Relaxed structures: Pnma Ca3SiO(001) on P21/m ZrSe3(001)

1 cell of Ca3SiO(001) on 3 of ZrSe3(001), with [100] along [1-10]; the film is strained by +0.1% and −1.7% in the plane and +0.6% along its normal. The learned potential PET-MAD placed the film on the substrate, for up to three pairs of terminations. DFT then relaxed up to 6 Å on each side of the interface, with the rest of the substrate held and the rest of the film rigid, and the same atoms of each slab alone.

The interface (42 Ca, 14 O, 54 Se, 14 Si and 18 Zr atoms), relaxed in r2SCAN+rVV10:
142
Lattice="3.761 5.4177 0 -7.522 5.4177 0 0 0 64" pbc="T T F"
Se -2.828 2.155 7.135
Se 0.933 2.155 7.135
Se -6.58 5.232 7.11
Se -2.819 5.232 7.11
Se 0.942 5.232 7.11
Se -2.828 7.573 7.135
Zr -0.943 0.978 8.755
Zr -4.704 6.396 8.755
Zr -0.943 6.396 8.755
Se -4.701 3.69 9.742
Se -0.94 3.69 9.742
Se -4.701 9.107 9.742
Se -6.583 6.395 10.738
Se -2.822 6.395 10.738
Se 0.939 6.395 10.738
Zr -2.821 3.688 11.724
Zr 0.94 3.688 11.724
Zr -2.821 9.106 11.724
Se -0.94 2.49 13.328
Se -4.701 7.908 13.328
Se -0.94 7.907 13.328
Se -4.701 4.844 13.385
Se -0.94 4.844 13.385
Se 2.821 4.844 13.385
Se -2.821 3.41 16.622
Se 0.94 3.41 16.622
Se -6.582 6.474 16.565
Se -2.821 6.474 16.565
Se 0.94 6.474 16.565
Se -2.821 8.828 16.622
Zr -0.94 2.211 18.227
Zr -4.701 7.629 18.227
Zr -0.94 7.629 18.227
Se -4.701 4.924 19.199
Se -0.94 4.924 19.199
Se 2.821 4.924 19.199
Se -2.821 2.209 20.215
Se 0.94 2.209 20.215
Se -2.821 7.627 20.215
Zr -6.582 4.922 21.188
Zr -2.821 4.922 21.188
Zr 0.94 4.922 21.188
Se -4.701 3.724 22.792
Se -0.94 3.724 22.792
Se -4.701 6.078 22.849
Se -0.94 6.078 22.849
Se 2.821 6.078 22.849
Se -4.701 9.141 22.792
Se -2.821 2.29 26.029
Se 0.94 2.29 26.029
Se -2.821 7.708 26.029
Se -2.821 4.644 26.086
Se 0.94 4.644 26.086
Se -2.821 10.062 26.086
Zr -4.701 3.445 27.691
Zr -0.94 3.445 27.691
Zr -4.701 8.863 27.691
Se -0.934 0.749 28.719
Se -4.691 6.148 28.69
Se -0.939 6.162 28.69
Se -2.818 3.449 29.654
Se 0.949 3.452 29.68
Se -2.831 8.866 29.667
Zr -6.539 6.146 30.682
Zr -2.817 6.161 30.672
Zr 0.914 6.188 30.686
Se -4.691 4.687 32.242
Se -0.965 4.82 32.221
Se -0.91 7.626 32.235
Se -0.96 2.022 32.293
Se 2.88 4.991 32.325
Se -4.691 7.442 32.276
Ca 1.095 3.542 34.172
Ca -2.621 6.263 34.265
Ca -5.859 5.601 35.006
Ca -2.122 2.888 35.078
O 0 1.865 35.572
O -3.751 4.56 35.599
Si -3.909 8.444 35.932
Si -0.153 5.697 36.013
Ca 2.733 5.801 37.066
Ca -1.017 8.49 37.075
Ca 0.781 3.041 37.349
Ca -2.955 5.712 37.385
Ca -3.785 8.614 38.861
Si -1.928 3.164 39.05
O 1.865 4.522 39.007
O -1.929 7.257 39.01
Si -5.676 5.896 39.068
Ca -0.014 5.91 39.069
Ca 2.941 5.836 40.588
Ca -1.069 8.744 40.575
Ca 1.06 3.129 40.661
Ca -2.946 6.035 40.673
Ca -1.908 3.191 42.069
O -0.027 1.836 42.294
O -3.788 4.543 42.296
Si -0.037 5.884 42.286
Si -3.78 8.622 42.302
Ca -5.669 5.896 42.522
Ca 2.651 5.958 43.932
Ca -0.864 8.471 43.919
Ca 0.766 3.25 44.006
Ca -2.745 5.761 44.018
Ca -3.791 8.602 45.413
Si -1.917 3.175 45.647
O 1.854 4.543 45.641
Si -5.664 5.913 45.63
O -1.908 7.254 45.639
Ca -0.025 5.902 45.867
Ca 2.941 5.836 47.277
Ca -1.069 8.744 47.264
Ca 1.06 3.129 47.35
Ca -2.946 6.035 47.363
Ca -1.908 3.191 48.758
O -0.027 1.836 48.984
O -3.788 4.543 48.985
Si -0.037 5.884 48.975
Si -3.78 8.622 48.992
Ca -5.669 5.896 49.212
Ca 2.651 5.958 50.621
Ca -0.864 8.471 50.609
Ca 0.766 3.25 50.696
Ca -2.745 5.761 50.708
Ca -3.83 8.548 52.16
Si -1.894 3.202 52.32
O 1.842 4.553 52.293
Si -5.631 5.948 52.291
O -1.899 7.247 52.293
Ca -0.028 5.9 52.48
Ca 2.983 5.954 53.794
Ca -0.972 8.814 53.785
Ca 1.005 3.261 54.178
Ca -2.823 6.031 54.187
Si -3.745 8.702 55.427
Si 0.002 5.977 55.485
O -0.12 1.665 55.686
Ca -1.868 3.248 55.653
O -3.916 4.402 55.685
Ca -5.57 6.041 55.853
Ca 2.482 5.471 56.881
Ca -1.282 8.187 56.88

The strained slab of Pnma Ca3SiO(001) alone (42 Ca, 14 O and 14 Si atoms), relaxed in r2SCAN+rVV10:
70
Lattice="3.761 5.4177 0 -7.522 5.4177 0 0 0 35.84" pbc="T T F"
Ca 1.23 3.612 6.669
Ca -2.546 6.327 6.671
Ca -2.008 3.048 7.742
O 0.066 2.001 7.868
O -3.67 4.691 7.87
Ca -5.728 5.816 7.899
Si -0.08 5.798 8.089
Si -3.829 8.523 8.07
Ca 2.697 5.828 9.388
Ca -0.993 8.477 9.38
Ca 0.73 3.111 9.748
Ca -2.867 5.694 9.755
Ca -3.795 8.595 11.083
Si -1.96 3.124 11.242
Si -5.695 5.867 11.21
O 1.855 4.525 11.255
O -1.924 7.248 11.255
Ca -0.003 5.932 11.406
Ca 1.052 3.116 12.94
Ca 2.932 5.823 12.867
Ca -1.078 8.73 12.854
Ca -2.955 6.021 12.952
Ca -1.916 3.177 14.348
O -0.036 1.822 14.573
O -3.796 4.53 14.575
Si -0.046 5.87 14.565
Si -3.789 8.608 14.581
Ca -5.678 5.882 14.801
Ca 2.642 5.945 16.211
Ca -0.873 8.457 16.198
Ca 0.757 3.236 16.285
Ca -2.754 5.747 16.297
Ca -3.8 8.589 17.692
Si -1.925 3.162 17.926
O 1.845 4.53 17.92
Si -5.672 5.899 17.909
O -1.917 7.24 17.918
Ca -0.034 5.888 18.146
Ca -1.078 8.73 19.543
Ca 1.052 3.116 19.629
Ca 2.932 5.823 19.556
Ca -2.955 6.021 19.642
Ca -1.916 3.177 21.037
O -0.036 1.822 21.263
O -3.796 4.53 21.264
Si -0.046 5.87 21.254
Si -3.789 8.608 21.271
Ca -5.678 5.882 21.491
Ca 2.642 5.945 22.9
Ca -0.873 8.457 22.888
Ca 0.757 3.236 22.975
Ca -2.754 5.747 22.987
Ca -3.839 8.535 24.439
Si -1.903 3.189 24.599
O 1.833 4.54 24.572
Si -5.64 5.934 24.57
O -1.907 7.234 24.572
Ca -0.037 5.887 24.759
Ca 2.975 5.941 26.073
Ca -0.981 8.8 26.064
Ca 0.996 3.247 26.457
Ca -2.832 6.017 26.466
Si -3.754 8.688 27.706
Si -0.007 5.963 27.764
Ca -1.877 3.234 27.932
O -0.129 1.652 27.965
O -3.925 4.388 27.964
Ca -5.578 6.028 28.132
Ca 2.473 5.457 29.16
Ca -1.29 8.173 29.159

The interface (42 Ca, 14 O, 54 Se, 14 Si and 18 Zr atoms), relaxed in r2SCAN+rVV10:
142
Lattice="3.761 5.4177 0 -7.522 5.4177 0 0 0 64" pbc="T T F"
Se -2.828 2.155 7.124
Se 0.933 2.155 7.124
Se -6.58 5.232 7.099
Se -2.819 5.232 7.099
Se 0.942 5.232 7.099
Se -2.828 7.573 7.124
Zr -0.943 0.978 8.745
Zr -4.704 6.396 8.745
Zr -0.943 6.396 8.745
Se -4.701 3.69 9.732
Se -0.94 3.69 9.732
Se -4.701 9.107 9.732
Se -6.583 6.395 10.727
Se -2.822 6.395 10.727
Se 0.939 6.395 10.727
Zr -2.821 3.688 11.713
Zr 0.94 3.688 11.713
Zr -2.821 9.106 11.713
Se -0.94 2.49 13.318
Se -4.701 7.908 13.318
Se -0.94 7.907 13.318
Se -4.701 4.844 13.375
Se -0.94 4.844 13.375
Se 2.821 4.844 13.375
Se -2.821 3.41 16.612
Se 0.94 3.41 16.612
Se -6.582 6.474 16.554
Se -2.821 6.474 16.554
Se 0.94 6.474 16.554
Se -2.821 8.828 16.612
Zr -0.94 2.211 18.216
Zr -4.701 7.629 18.216
Zr -0.94 7.629 18.216
Se -4.701 4.924 19.189
Se -0.94 4.924 19.189
Se 2.821 4.924 19.189
Se -2.821 2.209 20.205
Se 0.94 2.209 20.205
Se -2.821 7.627 20.205
Zr -6.582 4.922 21.177
Zr -2.821 4.922 21.177
Zr 0.94 4.922 21.177
Se -4.701 3.724 22.782
Se -0.94 3.724 22.782
Se -4.701 6.078 22.839
Se -0.94 6.078 22.839
Se 2.821 6.078 22.839
Se -4.701 9.141 22.782
Se -2.821 2.29 26.018
Se 0.94 2.29 26.018
Se -2.821 7.708 26.018
Se -2.821 4.644 26.076
Se 0.94 4.644 26.076
Se -2.821 10.062 26.076
Zr -4.701 3.445 27.68
Zr -0.94 3.445 27.68
Zr -4.701 8.863 27.68
Se -0.939 0.745 28.676
Se -0.933 6.149 28.68
Se -4.695 6.166 28.709
Se 0.943 3.449 29.642
Se -2.834 3.449 29.656
Se -2.813 8.87 29.67
Zr -2.781 6.148 30.673
Zr -6.611 6.188 30.674
Zr 0.945 6.162 30.657
Se -0.914 2.203 32.222
Se -0.93 4.68 32.222
Se 2.796 4.825 32.199
Se -4.641 4.994 32.328
Se -4.73 7.443 32.288
Se -0.934 7.444 32.271
Ca 1.115 6.254 34.247
Ca -2.679 8.944 34.156
Ca -2.141 5.561 34.948
Ca 1.62 2.872 35.122
O -0.033 4.555 35.59
O -3.767 7.249 35.563
Si -0.167 0.27 35.943
Si -3.926 3.009 35.985
Ca -1.082 3.106 37.104
Ca -4.758 5.754 37.086
Ca 0.727 5.75 37.347
Ca -2.945 8.405 37.323
Ca -0.04 0.472 38.848
O -1.94 1.775 39.009
Si 1.794 3.132 39.041
O -5.725 4.508 39.006
Ca -3.81 3.177 39.078
Si -1.97 5.841 39.06
Ca 0.987 5.741 40.574
Ca -3.023 8.648 40.586
Ca -0.897 3.032 40.672
Ca -4.904 5.938 40.659
Ca -1.936 5.876 42.067
Si -0.063 0.445 42.301
Si -3.806 3.183 42.284
O -0.056 4.523 42.294
O -3.816 7.231 42.293
Ca 1.826 3.171 42.521
Ca 0.782 6.013 43.918
Ca -2.734 8.526 43.931
Ca -1.098 3.306 44.017
Ca -4.61 5.817 44.005
Ca -0.053 0.464 45.412
O -1.936 1.813 45.638
Si 1.82 3.154 45.628
O -5.697 4.523 45.639
Si -1.927 5.891 45.645
Ca -3.818 3.165 45.866
Ca 0.987 5.741 47.263
Ca -4.904 5.938 47.349
Ca -3.023 8.648 47.276
Ca -0.897 3.032 47.361
Ca -1.936 5.876 48.757
Si -0.063 0.445 48.991
Si -3.806 3.183 48.974
O -0.056 4.523 48.984
O -3.816 7.231 48.983
Ca 1.826 3.171 49.21
Ca 0.782 6.013 50.608
Ca -2.734 8.526 50.62
Ca -1.098 3.306 50.707
Ca -4.61 5.817 50.694
Ca -0.099 0.403 52.152
O -1.937 1.834 52.289
Si 1.863 3.206 52.295
O -5.681 4.529 52.291
Si -1.904 5.911 52.327
Ca -3.827 3.16 52.481
Ca -0.815 3.197 53.833
Ca -4.781 6.065 53.826
Ca 0.961 5.916 54.137
Ca -2.876 8.693 54.149
Si -0.023 0.531 55.428
Si -3.792 3.228 55.487
O -0.148 4.338 55.705
Ca -1.887 5.942 55.674
O -3.947 7.078 55.705
Ca 1.933 3.319 55.891
Ca -1.322 2.714 56.891
Ca -5.081 5.431 56.89

The strained slab of Pnma Ca3SiO(001) alone (42 Ca, 14 O and 14 Si atoms), relaxed in r2SCAN+rVV10:
70
Lattice="3.761 5.4177 0 -7.522 5.4177 0 0 0 35.84" pbc="T T F"
Ca 1.205 6.311 6.655
Ca -2.574 9.027 6.657
Ca -2.054 5.721 7.709
O 0.033 4.694 7.848
O -3.702 7.381 7.849
Ca 1.749 3.073 7.875
Si -0.1 0.378 8.07
Si -3.868 3.078 8.085
Ca -1.089 3.115 9.424
Ca -4.777 5.762 9.415
Ca 0.698 5.816 9.708
Ca -2.89 8.391 9.715
Ca -0.067 0.448 11.081
Si 1.773 3.111 11.202
Si -1.997 5.812 11.238
O -1.953 1.778 11.256
O -5.73 4.5 11.255
Ca -3.801 3.197 11.409
Ca 0.968 5.722 12.854
Ca -4.923 5.919 12.94
Ca -3.043 8.63 12.867
Ca -0.917 3.014 12.953
Ca -1.955 5.857 14.348
Si -0.083 0.426 14.582
Si -3.826 3.164 14.565
O -0.075 4.505 14.575
O -3.836 7.213 14.574
Ca 1.806 3.153 14.802
Ca 0.762 5.995 16.199
Ca -2.753 8.508 16.211
Ca -1.118 3.288 16.298
Ca -4.629 5.798 16.285
Ca -0.072 0.446 17.693
O -1.955 1.795 17.919
Si 1.801 3.135 17.909
O -5.717 4.505 17.92
Si -1.946 5.873 17.926
Ca -3.838 3.147 18.146
Ca 0.968 5.722 19.544
Ca -0.917 3.014 19.642
Ca -4.923 5.919 19.63
Ca -3.043 8.63 19.557
Ca -1.955 5.857 21.038
Si -0.083 0.426 21.271
Si -3.826 3.164 21.255
O -0.075 4.505 21.265
O -3.836 7.213 21.264
Ca 1.806 3.153 21.491
Ca 0.762 5.995 22.888
Ca -2.753 8.508 22.901
Ca -1.118 3.288 22.987
Ca -4.629 5.798 22.975
Ca -0.118 0.385 24.432
O -1.957 1.816 24.57
Si 1.844 3.187 24.576
O -5.7 4.511 24.571
Si -1.924 5.893 24.608
Ca -3.847 3.142 24.762
Ca -0.834 3.179 26.114
Ca -4.801 6.047 26.106
Ca 0.941 5.898 26.418
Ca -2.895 8.674 26.43
Si -0.043 0.512 27.709
Si -3.812 3.21 27.767
O -0.167 4.319 27.985
Ca -1.907 5.923 27.954
O -3.967 7.059 27.986
Ca 1.913 3.3 28.172
Ca -1.341 2.696 29.172
Ca -5.101 5.412 29.171

The interface (42 Ca, 14 O, 54 Se, 14 Si and 18 Zr atoms), relaxed in r2SCAN+rVV10:
142
Lattice="3.761 5.4177 0 -7.522 5.4177 0 0 0 64" pbc="T T F"
Se -2.828 2.155 7.129
Se 0.933 2.155 7.129
Se -6.58 5.232 7.104
Se -2.819 5.232 7.104
Se 0.942 5.232 7.104
Se -2.828 7.573 7.129
Zr -0.943 0.978 8.75
Zr -4.704 6.396 8.75
Zr -0.943 6.396 8.75
Se -4.701 3.69 9.737
Se -0.94 3.69 9.737
Se -4.701 9.107 9.737
Se -6.583 6.395 10.732
Se -2.822 6.395 10.732
Se 0.939 6.395 10.732
Zr -2.821 3.688 11.718
Zr 0.94 3.688 11.718
Zr -2.821 9.106 11.718
Se -0.94 2.49 13.323
Se -4.701 7.908 13.323
Se -0.94 7.907 13.323
Se -4.701 4.844 13.38
Se -0.94 4.844 13.38
Se 2.821 4.844 13.38
Se -2.821 3.41 16.617
Se 0.94 3.41 16.617
Se -6.582 6.474 16.559
Se -2.821 6.474 16.559
Se 0.94 6.474 16.559
Se -2.821 8.828 16.617
Zr -0.94 2.211 18.221
Zr -4.701 7.629 18.221
Zr -0.94 7.629 18.221
Se -4.701 4.924 19.194
Se -0.94 4.924 19.194
Se 2.821 4.924 19.194
Se -2.821 2.209 20.21
Se 0.94 2.209 20.21
Se -2.821 7.627 20.21
Zr -6.582 4.922 21.182
Zr -2.821 4.922 21.182
Zr 0.94 4.922 21.182
Se -4.701 3.724 22.787
Se -0.94 3.724 22.787
Se -4.701 6.078 22.844
Se -0.94 6.078 22.844
Se 2.821 6.078 22.844
Se -4.701 9.141 22.787
Se -2.821 2.29 26.023
Se 0.94 2.29 26.023
Se -2.821 7.708 26.023
Se -2.821 4.644 26.081
Se 0.94 4.644 26.081
Se -2.821 10.062 26.081
Zr -4.701 3.445 27.685
Zr -0.94 3.445 27.685
Zr -4.701 8.863 27.685
Se -0.941 0.745 28.684
Se -0.934 6.148 28.684
Se -4.699 6.166 28.713
Se 0.941 3.449 29.649
Se -2.833 3.449 29.661
Se -2.814 8.87 29.674
Zr -2.782 6.146 30.676
Zr -6.612 6.188 30.68
Zr 0.94 6.163 30.664
Se -0.915 2.207 32.234
Se -0.935 4.687 32.236
Se 2.79 4.824 32.213
Se -4.647 4.99 32.323
Se -4.727 7.439 32.287
Se -0.936 7.448 32.264
Ca -2.686 8.95 34.16
Ca 1.111 6.257 34.253
Ca -2.131 5.584 34.992
Ca 1.616 2.886 35.071
O -0.022 4.55 35.59
O -3.789 7.271 35.562
Si -3.934 3.02 35.92
Si -0.187 0.262 36.001
Ca -1.046 3.059 37.063
Ca -4.821 5.79 37.054
Ca -3.006 8.444 37.338
Ca 0.77 5.705 37.373
Ca -3.814 3.188 38.85
O -1.96 1.83 38.998
Si 1.802 3.154 39.035
O -5.688 4.512 38.996
Ca -0.046 0.48 39.056
Si -1.946 5.887 39.06
Ca -1.101 3.316 40.564
Ca -4.612 5.826 40.576
Ca -2.732 8.537 40.649
Ca 0.784 6.025 40.662
Ca 1.822 3.181 42.057
Si -0.068 0.456 42.274
Si -3.812 3.194 42.291
O -0.058 4.533 42.284
O -3.82 7.243 42.283
Ca -1.939 5.885 42.511
Ca -0.896 3.043 43.908
Ca -4.902 5.948 43.921
Ca 0.984 5.75 44.007
Ca -3.026 8.657 43.995
Ca -3.822 3.174 45.402
O -1.939 1.826 45.628
Si 1.813 3.165 45.636
O -5.7 4.533 45.63
Si -1.934 5.903 45.618
Ca -0.057 0.474 45.856
Ca -1.101 3.316 47.253
Ca -4.612 5.826 47.266
Ca -2.732 8.537 47.339
Ca 0.784 6.025 47.352
Ca 1.822 3.181 48.747
Si -0.068 0.456 48.964
Si -3.812 3.194 48.981
O -0.058 4.533 48.974
O -3.82 7.243 48.973
Ca -1.939 5.885 49.2
Ca -0.896 3.043 50.598
Ca -4.902 5.948 50.61
Ca 0.984 5.75 50.697
Ca -3.026 8.657 50.684
Ca -3.819 3.181 52.148
O -1.923 1.826 52.276
Si 1.813 3.173 52.325
O -5.722 4.525 52.279
Si -1.935 5.895 52.297
Ca -0.052 0.474 52.451
Ca -4.635 5.909 53.805
Ca 0.773 5.899 53.841
Ca -1.042 3.204 54.097
Ca -2.817 8.596 54.149
Si -0.059 0.482 55.443
Si -3.81 3.192 55.44
Ca 1.815 3.182 55.696
O 0.117 4.811 55.724
O -3.991 6.981 55.713
Ca -1.941 5.878 55.817
Ca -5.164 5.351 56.879
Ca 1.291 6.457 56.887

The strained slab of Pnma Ca3SiO(001) alone (42 Ca, 14 O and 14 Si atoms), relaxed in r2SCAN+rVV10:
70
Lattice="3.761 5.4177 0 -7.522 5.4177 0 0 0 35.84" pbc="T T F"
Ca 1.173 6.322 6.663
Ca -2.571 9.025 6.66
Ca 1.714 3.045 7.731
O 0.051 4.687 7.861
Ca -2.008 5.811 7.89
O -3.735 7.416 7.859
Si -0.121 0.376 8.081
Si -3.87 3.1 8.063
Ca -1.033 3.054 9.371
Ca -4.866 5.824 9.379
Ca 0.852 5.689 9.748
Ca -3.071 8.523 9.741
Ca -3.835 3.174 11.075
O -1.965 1.825 11.246
Si 1.762 3.121 11.235
O -5.709 4.52 11.246
Si -1.974 5.864 11.202
Ca -0.044 0.51 11.397
Ca -1.119 3.308 12.846
Ca -4.631 5.818 12.859
Ca 0.765 6.017 12.945
Ca -2.75 8.529 12.932
Ca 1.804 3.173 14.34
Si -0.086 0.449 14.557
Si -3.83 3.186 14.574
O -0.076 4.526 14.567
O -3.838 7.236 14.566
Ca -1.958 5.878 14.794
Ca -0.914 3.036 16.191
Ca -4.92 5.94 16.203
Ca 0.966 5.743 16.29
Ca -3.044 8.65 16.277
Ca -3.84 3.167 17.685
O -1.957 1.818 17.911
Si 1.795 3.157 17.918
O -5.718 4.525 17.912
Si -1.952 5.895 17.901
Ca -0.075 0.466 18.139
Ca -1.119 3.308 19.536
Ca -4.631 5.818 19.549
Ca 0.765 6.017 19.634
Ca -2.75 8.529 19.622
Ca 1.804 3.173 21.03
Si -0.086 0.449 21.247
Si -3.83 3.186 21.264
O -0.076 4.526 21.257
O -3.838 7.236 21.256
Ca -1.958 5.878 21.483
Ca -0.914 3.036 22.88
Ca -4.92 5.94 22.893
Ca 0.966 5.743 22.98
Ca -3.044 8.65 22.967
Ca -3.838 3.173 24.43
O -1.941 1.818 24.559
Si 1.795 3.165 24.607
O -5.74 4.517 24.562
Si -1.953 5.887 24.58
Ca -0.07 0.467 24.734
Ca -4.653 5.901 26.088
Ca 0.755 5.892 26.123
Ca -1.06 3.196 26.38
Ca -2.835 8.588 26.431
Si -0.077 0.474 27.726
Si -3.828 3.184 27.722
Ca 1.796 3.174 27.979
O 0.098 4.804 28.006
O -4.01 6.973 27.996
Ca -1.959 5.871 28.1
Ca -5.182 5.343 29.162
Ca 1.273 6.449 29.17
